Relaxed point defects in AlGaMg4Na2Te8 (P1)

Each is one defect in a periodic cell, named by the atoms that it adds and removes. Nearby atoms may have rearranged, and its site needn't be the most stable one. Unless it was free, the lattice is the bulk crystal's, which may come from another functional.

Na in place of one Mg atom (Al6Ga6Mg23Na13Te48, charge -1), relaxed in r2SCAN+rVV10:
96
Lattice="9.0387 -8.0178 -7.4652 -9.0425 -8.0303 7.474 -8.938 -8.018 -14.9315" pbc="T T T"
Te -2.151 -13.563 -19.59
Al 0.039 -14.679 -18.658
Te -0.06 -14.683 -16.042
Te -6.625 -18.506 -15.855
Te -4.414 -14.928 -15.893
Te -6.639 -10.5 -15.838
Te -2.35 -10.707 -15.626
Na -6.694 -21.331 -14.858
Ga -4.472 -17.346 -14.898
Mg -2.275 -13.441 -14.936
Na -6.693 -13.324 -14.855
Na 2.314 -13.249 -14.933
Ga -4.49 -9.339 -14.891
Te -4.522 -17.356 -12.278
Te -4.533 -9.336 -12.267
Te -8.868 -17.084 -12.164
Te -2.173 -13.562 -12.164
Te -8.872 -9.08 -12.167
Te -11.17 -13.561 -12.123
Te 0.126 -9.095 -12.123
Te -6.854 -21.314 -11.858
Te -6.83 -13.299 -11.853
Te 2.21 -13.28 -11.941
Na -11.125 -18.755 -11.154
Mg -6.748 -18.574 -11.169
Mg -4.504 -14.806 -11.182
Al -8.987 -14.672 -11.178
Al 0.044 -14.602 -11.172
Na -11.139 -10.725 -11.156
Na -2.158 -10.747 -11.157
Mg -6.755 -10.564 -11.159
Mg 2.281 -10.581 -11.17
Mg -4.529 -6.773 -11.215
Te -9.1 -14.662 -8.56
Te -0.037 -14.55 -8.613
Te -0.123 -6.695 -8.563
Te -6.844 -18.45 -8.393
Te -4.428 -14.975 -8.399
Te -13.452 -14.942 -8.403
Te -6.731 -10.507 -8.372
Te 2.328 -10.549 -8.366
Te -4.503 -6.966 -8.431
Te -2.382 -10.755 -8.159
Te -11.357 -10.708 -8.141
Ga -4.59 -17.434 -7.477
Mg -2.26 -13.497 -7.452
Ga -4.528 -9.378 -7.458
Ga 4.498 -9.369 -7.461
Mg -0.044 -9.262 -7.504
Mg -2.38 -5.478 -7.478
Mg -9.134 -17.196 -7.435
Mg -11.313 -13.446 -7.448
Na -6.7 -13.335 -7.411
Mg -9.05 -9.198 -7.44
Na 2.338 -13.406 -7.333
Te -4.575 -17.383 -4.843
Te 4.453 -9.362 -4.828
Te -4.533 -9.344 -4.841
Te -11.205 -13.58 -4.664
Te 0.102 -9.1 -4.706
Te -8.841 -9.031 -4.668
Te -2.192 -5.556 -4.682
Te -2.178 -13.598 -4.645
Te -6.884 -13.324 -4.412
Te 2.141 -5.281 -4.416
Te 2.136 -13.328 -4.339
Mg -4.551 -14.832 -3.766
Na -11.124 -10.71 -3.783
Mg -4.553 -6.793 -3.753
Mg 4.431 -6.806 -3.759
Al -0.013 -14.754 -3.665
Al -9.024 -14.696 -3.702
Na -2.177 -10.758 -3.706
Mg -6.719 -10.578 -3.697
Mg 2.232 -10.585 -3.724
Al -0.007 -6.67 -3.75
Na -2.182 -2.712 -3.718
Te -0.091 -6.678 -1.127
Te -4.478 -14.974 -0.961
Te -0.116 -14.696 -1.042
Te -6.546 -10.578 -0.957
Te -4.419 -6.948 -0.963
Te -11.666 -10.892 -0.848
Te -2.281 -10.756 -0.69
Te -2.381 -2.727 -0.7
Na -9.172 -9.329 -0.115
Mg -2.344 -13.478 0.017
Na -6.77 -13.353 0.047
Ga -4.464 -9.402 -0.019
Mg -0.031 -9.22 -0.023
Mg -2.305 -5.455 0.006
Mg -0.069 -1.214 -0.04
Te -4.553 -9.367 2.625
Te -8.932 -9.119 2.866
Mg -4.585 -6.828 3.722
Mg -6.794 -10.558 3.755
